Relaxed surfaces of Sc2CuAl3 (R-3m)

Miller indices refer to the conventional cell with roughly a = 5.4 Å, c = 12.5 Å. A slab's termination, or an adsorbate's site, needn't be the most stable one. Unless it was free, the lattice is the bulk crystal's, which may come from another functional.

A (10-11) slab (12 Al, 4 Cu and 8 Sc atoms), relaxed in r2SCAN with the first 12 atoms held:
24
Lattice="5.1716 0 0 -2.4258 4.5674 0 0 0 30.5884" pbc="T T F"
Sc -1.017 3.721 11.778
Al 1.533 2.188 12.318
Sc 4.083 0.654 12.857
Al 1.533 0.633 14.482
Cu 0.32 2.917 14.482
Al 2.906 2.917 14.482
Sc 4.154 0.611 16.107
Al -0.893 3.646 16.646
Sc 1.657 2.113 17.185
Al -0.893 2.091 18.81
Cu -2.106 4.375 18.81
Al 0.48 4.375 18.81
Sc 1.479 2.22 7.599
Al 4.004 0.702 7.816
Sc -1.068 3.751 8.594
Al 0.149 1.451 10.138
Cu 2.749 1.457 10.107
Al 1.534 3.755 10.138
Sc 1.73 2.069 20.453
Al 4.319 0.513 20.957
Sc -0.796 3.587 21.6
Cu 2.984 1.315 22.887
Al 0.435 1.295 23.152
Al 1.806 3.576 23.152

A (10-11) slab (24 Al, 8 Cu and 16 Sc atoms), relaxed in r2SCAN with the first 26 atoms held:
48
Lattice="5.3292 0 0 0 8.8647 0 0 0 32.2133" pbc="T T F"
Sc 2.665 2.789 11.778
Sc 0 7.221 11.778
Al 0 4.246 12.318
Al 2.665 8.678 12.318
Sc 0 1.27 12.857
Sc 2.665 5.703 12.857
Cu 2.665 1.229 14.482
Al 1.332 3.445 14.482
Al 3.997 3.445 14.482
Cu 0 5.661 14.482
Al 1.332 7.877 14.482
Al 3.997 7.877 14.482
Sc 0 1.187 16.107
Sc 2.665 5.619 16.107
Al 2.665 2.644 16.646
Al 0 7.076 16.646
Sc 0 4.101 17.185
Sc 2.665 8.533 17.185
Al 1.332 1.843 18.81
Al 3.997 1.843 18.81
Cu 2.665 4.059 18.81
Al 1.332 6.275 18.81
Al 3.997 6.275 18.81
Cu 0 8.491 18.81
Sc 0 4.017 20.435
Sc 2.665 8.45 20.435
Sc 0 4.34 7.631
Al 2.665 5.751 7.865
Al 0 1.496 7.987
Sc 2.665 2.734 8.518
Sc 0 7.357 8.539
Al 1.327 0.611 10.145
Al 4.003 0.611 10.145
Al 1.344 5.066 10.132
Al 3.985 5.066 10.132
Cu 0 2.847 10.193
Cu 2.665 7.246 10.153
Al 0 1.031 20.999
Al 2.665 5.447 20.96
Sc 2.665 2.528 21.467
Sc 0 6.941 21.623
Cu 2.665 6.964 22.92
Al 1.352 0.241 23.187
Al 3.977 0.241 23.187
Cu 0 2.495 23.166
Al 1.314 4.719 23.161
Al 4.015 4.719 23.161
Sc 2.665 2.502 24.466

A (02-21) slab (30 Al, 10 Cu and 20 Sc atoms), relaxed in r2SCAN:
60
Lattice="5.3292 0 0 0 16.9095 0 0 0 26.2455" pbc="T T F"
Cu 0 16.879 7.998
Sc 0 4.599 8.373
Sc 2.665 12.967 8.381
Al 2.665 6.172 8.489
Al 0 14.507 8.452
Al 1.322 1.943 8.572
Al 4.008 1.943 8.572
Al 1.352 10.322 8.622
Al 3.977 10.322 8.622
Sc 0 7.649 8.93
Sc 2.665 16.122 8.851
Cu 2.665 3.802 9.69
Cu 0 12.233 9.712
Sc 2.665 8.391 10.636
Sc 0 16.832 10.616
Al 2.665 1.491 10.836
Al 1.344 5.701 10.819
Al 3.985 5.701 10.819
Al 1.327 14.135 10.81
Al 4.002 14.135 10.81
Al 0 9.909 10.867
Sc 0 3.041 11.157
Sc 2.665 11.461 11.182
Cu 2.665 16.061 11.925
Cu 0 7.605 11.978
Sc 2.665 3.777 12.845
Sc 0 12.224 12.853
Al 1.332 1.069 13.102
Al 3.997 1.069 13.102
Al 0 5.291 13.123
Al 1.332 9.514 13.143
Al 3.997 9.514 13.143
Al 2.665 13.746 13.123
Sc 2.665 6.806 13.4
Sc 0 15.268 13.392
Cu 0 2.978 14.267
Cu 2.665 11.431 14.32
Sc 0 7.542 15.088
Sc 2.665 16.031 15.064
Al 0 0.673 15.379
Al 1.344 4.882 15.426
Al 3.985 4.882 15.426
Al 2.665 9.091 15.409
Al 1.327 13.358 15.436
Al 4.002 13.358 15.436
Sc 2.665 2.191 15.61
Sc 0 10.66 15.629
Cu 0 15.259 16.533
Cu 2.665 6.781 16.555
Sc 0 2.934 17.316
Sc 2.665 11.371 17.395
Al 1.352 0.261 17.624
Al 3.977 0.261 17.624
Al 1.322 8.64 17.673
Al 4.008 8.64 17.673
Al 2.665 4.411 17.756
Al 0 12.985 17.794
Sc 0 5.983 17.873
Sc 2.665 14.525 17.865
Cu 0 10.613 18.247

A (11-23) slab (30 Al, 10 Cu and 20 Sc atoms), relaxed in r2SCAN:
60
Lattice="9.1404 0 0 2.7451 9.9724 0 0 0 26.1164" pbc="T T F"
Al 3.702 5.608 7.672
Sc 8.192 4.155 8.324
Sc 9.53 9.182 8.353
Al 9.144 1.237 8.498
Al 5.155 3.704 8.538
Al 10.477 6.235 8.477
Al 6.478 8.791 8.581
Cu 5.825 6.203 8.711
Cu 4.514 1.135 8.86
Sc 2.182 3.237 8.867
Sc 3.507 8.245 8.882
Al 6.766 1.912 9.648
Al 8.083 6.886 9.617
Sc 2.181 0.501 10.557
Sc 3.523 5.493 10.63
Al 8.283 0.066 10.787
Al 4.41 2.593 10.844
Cu 8.951 2.556 10.787
Al 9.641 5.047 10.769
Cu 10.319 7.548 10.767
Al 5.773 7.565 10.833
Sc 6.629 4.594 11.048
Sc 8.01 9.553 11.095
Al 2.046 3.196 11.93
Al 3.421 8.185 11.944
Sc 6.639 1.807 12.808
Sc 8.041 6.793 12.783
Al 8.867 3.846 13.049
Al 3.612 1.356 13.058
Cu 4.293 3.86 13.053
Al 4.985 6.342 13.058
Cu 5.677 8.824 13.064
Al 10.243 8.838 13.068
Sc 0.586 0.904 13.308
Sc 1.929 5.891 13.334
Al 6.549 4.499 14.173
Al 7.924 9.488 14.186
Sc 1.96 3.13 15.022
Sc 3.341 8.09 15.069
Al 2.814 0.119 15.272
Cu 7.414 0.155 15.329
Al 8.082 2.646 15.329
Al 4.196 5.119 15.284
Cu 8.792 5.136 15.35
Al 9.469 7.637 15.347
Sc 6.447 7.191 15.486
Sc 5.044 2.211 15.56
Al 0.458 0.8 16.468
Al 1.886 5.798 16.5
Sc 6.463 4.439 17.234
Sc 7.788 9.446 17.249
Cu 2.711 1.577 17.257
Cu 4.145 6.481 17.406
Al 3.491 3.893 17.535
Al 7.221 1.475 17.619
Al 8.634 6.449 17.64
Al 4.815 8.98 17.579
Sc 9.58 3.502 17.764
Sc 10.919 8.529 17.792
Al 6.268 7.076 18.444

A (01-12) slab (24 Al, 8 Cu and 16 Sc atoms), relaxed in r2SCAN:
48
Lattice="5.1716 0 0 0 10.6585 0 0 0 29.7384" pbc="T T F"
Al 0.172 7.994 7.496
Cu 2.901 7.994 7.773
Sc 4.133 5.382 8.412
Sc 4.133 10.606 8.412
Al 1.528 1.379 9.28
Al 1.528 3.95 9.28
Al 1.514 6.632 9.307
Al 1.514 9.356 9.307
Sc 4.163 7.994 10.234
Sc 4.174 2.665 10.279
Cu 0.321 0.017 11.146
Al 2.913 0.023 11.14
Cu 0.321 5.312 11.146
Al 2.913 5.307 11.14
Sc 1.669 2.665 12.123
Sc 1.662 7.994 12.097
Al 4.286 1.33 13.022
Al 4.286 3.999 13.022
Al 4.276 6.66 13.004
Al 4.276 9.328 13.004
Sc 1.73 5.332 13.944
Sc 1.73 10.656 13.944
Al 0.483 2.665 14.88
Cu 3.07 2.665 14.878
Al 0.477 7.994 14.858
Cu 3.061 7.994 14.86
Sc 4.402 0.003 15.795
Sc 4.402 5.326 15.795
Al 1.856 1.331 16.735
Al 1.856 3.998 16.735
Al 1.846 6.659 16.717
Al 1.846 9.328 16.717
Sc 4.47 2.665 17.641
Sc 4.463 7.994 17.615
Cu 0.639 5.346 18.592
Al 3.219 5.352 18.598
Cu 0.639 10.641 18.592
Al 3.219 10.636 18.598
Sc 1.969 2.665 19.504
Sc 1.957 7.994 19.459
Al 4.618 1.302 20.431
Al 4.618 4.027 20.431
Al 4.603 6.708 20.458
Al 4.603 9.279 20.458
Sc 1.999 0.053 21.326
Sc 1.999 5.277 21.326
Cu 3.23 2.665 21.966
Al 0.788 2.665 22.242

A (11-20) slab (30 Al, 10 Cu and 20 Sc atoms), relaxed in r2SCAN:
60
Lattice="8.8647 0 0 3.2038 8.6567 0 0 0 28.2231" pbc="T T F"
Al 6.682 0.071 7.561
Al 5.387 8.586 7.561
Sc 8.918 1.61 8.815
Al 2.945 2.16 8.806
Sc 5.928 2.588 8.848
Sc 6.141 6.069 8.848
Al 9.123 6.496 8.806
Sc 3.15 7.047 8.815
Cu 4.432 0 8.905
Cu 1.602 4.328 9.128
Al 8.162 4.296 9.948
Al 3.907 4.361 9.948
Al 2.199 0.034 10.175
Al 9.87 8.622 10.175
Al 7.442 2.16 11.447
Cu 6.034 4.328 11.403
Al 4.627 6.496 11.447
Cu 0 0 11.494
Sc 4.469 1.634 11.46
Sc 1.531 2.697 11.473
Sc 10.538 5.959 11.473
Sc 7.6 7.022 11.46
Al 3.83 4.312 12.725
Al 8.238 4.345 12.725
Al 6.648 0.013 12.816
Al 5.421 8.643 12.816
Cu 4.432 0 14.141
Sc 8.901 1.626 14.111
Al 3.017 2.164 14.112
Sc 5.998 2.703 14.112
Cu 1.602 4.328 14.082
Sc 6.071 5.954 14.112
Al 9.051 6.492 14.112
Sc 3.167 7.031 14.111
Al 3.817 4.342 15.407
Al 8.251 4.315 15.407
Al 2.204 0.016 15.498
Al 9.864 8.64 15.498
Cu 6.034 4.328 16.729
Cu 0 0 16.82
Sc 4.504 1.631 16.75
Al 7.457 2.168 16.776
Sc 1.565 2.694 16.763
Sc 10.503 5.963 16.763
Al 4.611 6.489 16.776
Sc 7.565 7.026 16.75
Al 3.835 4.294 18.048
Al 8.233 4.363 18.048
Al 6.737 0.032 18.275
Al 5.331 8.624 18.275
Cu 4.432 0 19.095
Cu 1.602 4.328 19.318
Sc 8.971 1.74 19.375
Al 3.089 2.168 19.417
Sc 5.981 2.718 19.408
Sc 6.088 5.938 19.408
Al 8.98 6.489 19.417
Sc 3.097 6.916 19.375
Al 8.217 4.258 20.662
Al 3.851 4.399 20.662

A (20-25) slab (42 Al, 14 Cu and 28 Sc atoms), relaxed in r2SCAN:
84
Lattice="10.6585 0 0 -2.6646 11.3263 0 0 0 26.7568" pbc="T T F"
Sc 0.001 4.819 7.834
Sc 5.328 4.802 7.833
Cu 7.989 11.296 7.773
Al 1.358 2.107 8.261
Al 9.296 2.108 8.259
Al 3.982 2.183 8.304
Al 6.677 2.184 8.304
Al 0.008 7.783 8.281
Al 5.319 7.778 8.282
Sc -0.055 10.66 8.899
Sc 5.38 10.662 8.898
Cu 2.637 4.064 9.224
Cu 8.018 4.064 9.23
Sc 2.666 8.738 9.278
Sc 7.991 8.789 9.272
Al 5.329 0.445 9.848
Al -1.332 6.17 9.992
Al 1.325 6.16 10.005
Al 4 6.153 10.001
Al 6.664 6.163 9.989
Al -0.001 0.544 10.064
Sc -0.008 3.464 10.622
Sc 5.336 3.467 10.668
Cu -0.005 8.179 10.859
Cu 5.334 8.18 10.859
Sc 2.668 1.594 11.046
Sc 7.99 1.597 11.058
Al 1.343 10.225 11.628
Al 3.986 10.229 11.631
Al 2.662 4.599 11.722
Al 7.996 4.608 11.735
Al -1.335 10.223 11.657
Al 6.663 10.227 11.66
Sc 7.992 7.546 12.29
Sc 2.666 7.552 12.293
Cu 0.002 0.955 12.537
Cu 5.327 0.954 12.462
Sc -0.004 5.711 12.795
Sc 5.332 5.713 12.785
Al 1.332 3.01 13.378
Al 3.993 2.998 13.369
Al 6.662 3.01 13.378
Al 9.33 3.021 13.388
Al 0 8.673 13.378
Al 5.329 8.673 13.378
Sc 2.668 0.308 13.961
Sc 7.991 0.306 13.972
Cu 2.662 5.064 14.22
Cu 7.996 5.065 14.295
Sc 2.666 9.799 14.467
Sc 7.993 9.793 14.463
Al 0.003 1.42 15.035
Al 5.327 1.411 15.022
Al -1.343 7.12 15.129
Al 1.335 7.122 15.1
Al 3.995 7.118 15.097
Al 6.672 7.116 15.126
Sc -0.004 4.425 15.711
Sc 5.333 4.422 15.699
Cu 0.005 9.166 15.897
Cu 5.325 9.165 15.898
Sc 2.672 2.555 16.135
Sc 7.988 2.552 16.088
Al 2.666 5.475 16.692
Al -1.325 11.185 16.752
Al 1.332 11.176 16.765
Al 3.995 11.182 16.768
Al 6.659 11.192 16.756
Al 7.994 5.574 16.909
Cu 0.027 1.955 17.533
Cu 5.305 1.955 17.526
Sc 2.668 8.556 17.484
Sc 7.992 8.607 17.479
Sc 0.055 6.686 17.857
Sc 5.278 6.683 17.859
Al 6.646 3.835 18.453
Al 9.341 3.836 18.453
Al 1.307 3.912 18.496
Al 4.027 3.911 18.498
Al -0.008 9.563 18.476
Al 5.339 9.567 18.475
Sc 2.664 1.2 18.922
Sc 7.995 1.217 18.923
Cu 2.669 6.049 18.984

A (21-31) slab (36 Al, 12 Cu and 24 Sc atoms), relaxed in r2SCAN:
72
Lattice="10.3433 0 0 2.1059 11.4433 0 0 0 25.2655" pbc="T T F"
Al 3.543 5.026 7.56
Sc 3.773 0.132 7.868
Sc 8.975 0.171 7.884
Al 5.033 2.938 8.309
Al 10.178 2.896 8.311
Al 6.097 8.633 8.277
Al 11.273 8.653 8.281
Cu 2.419 2.919 8.487
Cu 7.625 2.814 8.59
Sc 1.038 5.641 8.975
Sc 6.16 5.646 8.976
Al 6.335 0.823 9.149
Al 1.201 0.868 9.19
Sc 3.506 7.484 9.334
Sc 8.681 7.586 9.368
Al 8.82 4.547 9.884
Al 4.675 10.157 10.049
Al 3.684 4.442 10.101
Cu 2.086 10.208 10.076
Cu 7.25 10.212 10.089
Al 9.861 10.174 10.067
Sc 3.737 1.422 10.69
Sc 8.927 1.407 10.722
Al 6.06 8.073 10.873
Al 11.234 8.076 10.869
Sc 1.086 3.287 11.141
Sc 6.267 3.284 11.146
Al 7.469 5.987 11.733
Cu 10.043 5.953 11.716
Al 1.214 0.236 11.797
Al 6.369 0.26 11.786
Cu 4.876 5.941 11.785
Al 2.284 5.975 11.77
Sc 3.45 8.67 12.363
Sc 8.623 8.696 12.356
Al 8.829 3.875 12.581
Al 3.62 3.846 12.685
Sc 5.932 10.468 12.909
Sc 11.105 10.494 12.902
Al 4.98 1.733 13.532
Al 10.165 1.745 13.496
Cu 2.406 1.767 13.55
Cu 7.573 1.779 13.481
Al 6.081 7.46 13.479
Al 11.236 7.484 13.469
Sc 1.02 4.433 14.124
Sc 6.182 4.436 14.12
Al 3.321 11.088 14.396
Al 8.495 11.091 14.392
Sc 3.522 6.314 14.544
Sc 8.712 6.299 14.575
Al 8.765 3.279 15.164
Cu 2.126 8.956 15.19
Al 4.694 8.989 15.198
Cu 7.305 8.952 15.176
Al 9.88 9.007 15.217
Al 3.629 3.174 15.381
Sc 3.768 0.135 15.898
Sc 8.943 0.236 15.932
Al 6.115 6.898 16.116
Al 11.248 6.853 16.075
Sc 1.068 2.079 16.291
Sc 6.29 2.074 16.289
Cu 4.824 4.907 16.675
Cu 10.03 4.802 16.778
Al 2.271 4.824 16.955
Al 7.416 4.782 16.957
Al 3.282 10.511 16.985
Al 8.458 10.531 16.988
Sc 3.474 7.549 17.382
Sc 8.676 7.588 17.398
Al 8.906 2.695 17.706

A (10-14) slab (15 Al, 5 Cu and 10 Sc atoms), relaxed in r2SCAN with the first 8 atoms held:
30
Lattice="5.3292 0 0 0 7.4261 0 0 0 27.8171" pbc="T T F"
Al 2.665 3.267 12.617
Cu 0 6.98 12.617
Al 1.332 1.355 13.909
Al 3.997 1.355 13.909
Sc 0 4.137 13.904
Sc 2.665 5.999 13.913
Cu 2.665 3.156 15.2
Al 0 6.869 15.2
Al 2.665 3.609 7.606
Sc 0 4.245 8.691
Al 1.344 1.631 8.769
Al 3.985 1.631 8.769
Sc 2.665 6.198 8.79
Al 0 7.066 9.933
Cu 2.665 3.344 10.146
Sc 2.665 0.515 11.304
Sc 0 2.389 11.34
Al 1.33 5.179 11.304
Al 4 5.179 11.304
Sc 2.665 0.297 16.498
Sc 0 2.19 16.499
Al 1.325 4.971 16.516
Al 4.004 4.971 16.516
Al 2.665 3.014 17.68
Cu 0 6.727 17.922
Sc 2.665 5.804 19.014
Al 1.317 1.128 19.085
Al 4.012 1.128 19.085
Sc 0 3.895 19.138
Cu 2.665 3.159 20.041

A (01-15) slab (30 Al, 10 Cu and 20 Sc atoms), relaxed in r2SCAN:
60
Lattice="9.1404 0 0 -3.1072 10.1955 0 0 0 25.8709" pbc="T T F"
Al 2.175 3.443 7.627
Sc 6.51 2.022 8.337
Sc 4.982 7.051 8.363
Al 0.554 1.548 8.521
Al -0.226 4.122 8.524
Al -1.038 6.685 8.625
Al -1.793 9.158 8.629
Cu 4.224 4.073 8.658
Cu 2.605 9.149 8.719
Sc 3.465 1.052 8.835
Sc 1.909 6.152 8.835
Al 4.967 9.873 9.547
Al 6.519 4.769 9.551
Sc 1.964 3.381 10.547
Sc 0.413 8.481 10.467
Al 5.766 0.389 10.739
Al 4.994 2.905 10.744
Cu -0.366 5.443 10.75
Al 3.437 7.992 10.749
Cu 1.169 0.371 10.751
Al 4.205 5.464 10.751
Sc 8.026 2.433 10.941
Sc 6.431 7.543 10.992
Al 3.425 1.047 11.855
Al 1.879 6.14 11.866
Sc 6.422 4.748 12.644
Sc 4.867 9.837 12.673
Al 1.101 1.728 12.947
Cu 5.679 1.711 12.93
Al 0.324 4.277 12.935
Al -0.453 6.827 12.924
Cu 4.11 6.844 12.941
Al -1.229 9.375 12.935
Sc 3.366 3.806 13.227
Sc 1.815 8.913 13.198
Al 7.91 2.415 14.005
Al 6.363 7.507 14.016
Sc 3.357 1.011 14.879
Sc 1.763 6.122 14.93
Al 6.352 0.562 15.122
Cu 1.014 3.112 15.121
Al 5.584 3.09 15.12
Al 4.794 5.649 15.127
Cu -0.521 8.184 15.119
Al 4.022 8.166 15.132
Sc -1.316 5.173 15.324
Sc 0.235 0.073 15.404
Al 3.27 3.786 16.32
Al 1.715 8.877 16.324
Sc 7.88 2.402 17.036
Sc 6.324 7.502 17.036
Al 1.687 1.87 17.246
Cu 5.565 4.482 17.213
Al -0.665 9.592 17.242
Cu 4.076 9.601 17.152
Al 0.874 4.433 17.347
Al 0.094 7.007 17.35
Sc 4.807 1.504 17.508
Sc 3.279 6.533 17.534
Al -1.527 5.112 18.244

A (12-32) slab (42 Al, 14 Cu and 28 Sc atoms), relaxed in r2SCAN:
84
Lattice="9.1404 0 0 2.564 13.3168 0 0 0 26.6593" pbc="T T F"
Al 1.35 6.824 7.527
Cu 8.931 0.196 7.928
Sc 6.915 2.075 8.005
Sc 3.566 8.734 7.988
Al 0.814 2.363 8.271
Al 6.605 8.971 8.318
Al 9.393 12.318 8.293
Al 3.619 5.757 8.359
Sc 3.692 2.817 8.794
Sc 9.559 9.367 8.75
Al 5.898 4.665 9.055
Al 2.594 11.335 9.076
Cu 1.43 4.753 9.186
Cu 7.321 11.322 9.292
Sc 2.287 0.019 9.497
Sc 8.204 6.677 9.505
Al 5.27 0.429 9.83
Al 8.323 3.746 9.936
Al 2.091 7.098 10.015
Al 5.019 10.382 9.958
Sc 8.385 0.781 10.449
Sc 5.122 7.407 10.421
Al 1.472 2.745 10.808
Cu 6.059 2.73 10.795
Al 7.312 9.346 10.846
Cu 2.761 9.427 10.827
Sc 3.687 4.764 11.274
Sc 9.525 11.395 11.269
Al 3.796 1.762 11.626
Al 6.719 5.095 11.597
Al 3.438 11.741 11.637
Al 9.654 8.418 11.667
Sc 6.456 12.077 12.044
Sc 9.737 5.415 12.053
Cu 1.577 0.75 12.486
Al 6.113 0.769 12.458
Al 2.832 7.439 12.518
Cu 7.43 7.409 12.498
Sc 8.333 2.785 12.915
Sc 5.053 9.433 12.932
Al 2.241 3.114 13.321
Al 5.166 6.444 13.33
Al 8.091 9.774 13.338
Al 11.018 13.102 13.33
Sc 5.279 3.454 13.728
Sc 1.999 10.102 13.744
Al 7.5 5.448 14.141
Cu 2.902 5.478 14.161
Al 4.219 12.119 14.201
Cu 8.755 12.138 14.174
Sc 3.876 0.811 14.615
Sc 9.735 7.473 14.606
Al 6.894 1.146 15.022
Al 9.818 4.469 14.992
Al 6.536 11.126 15.033
Al 3.612 7.792 15.062
Sc 0.807 1.492 15.39
Sc 6.645 8.124 15.386
Al 3.019 3.542 15.813
Cu 7.571 3.461 15.832
Al 8.86 10.143 15.851
Cu 4.273 10.157 15.864
Sc 5.21 5.48 16.238
Sc 11.088 12.107 16.21
Al 8.241 5.79 16.644
Al 5.313 2.505 16.701
Al 2.009 9.141 16.723
Al 5.062 12.458 16.829
Sc 2.128 6.211 17.155
Sc 8.045 12.868 17.163
Cu 3.011 1.565 17.367
Cu 8.902 8.134 17.473
Al 7.738 1.553 17.583
Al 4.433 8.222 17.604
Sc 0.773 3.521 17.909
Sc 6.64 10.071 17.865
Al 3.727 3.916 18.341
Al 6.713 7.131 18.3
Al 0.939 0.57 18.366
Al 9.518 10.525 18.388
Sc 6.766 4.153 18.672
Sc 3.417 10.812 18.654
Cu 10.541 12.691 18.731
Al 8.982 6.064 19.132
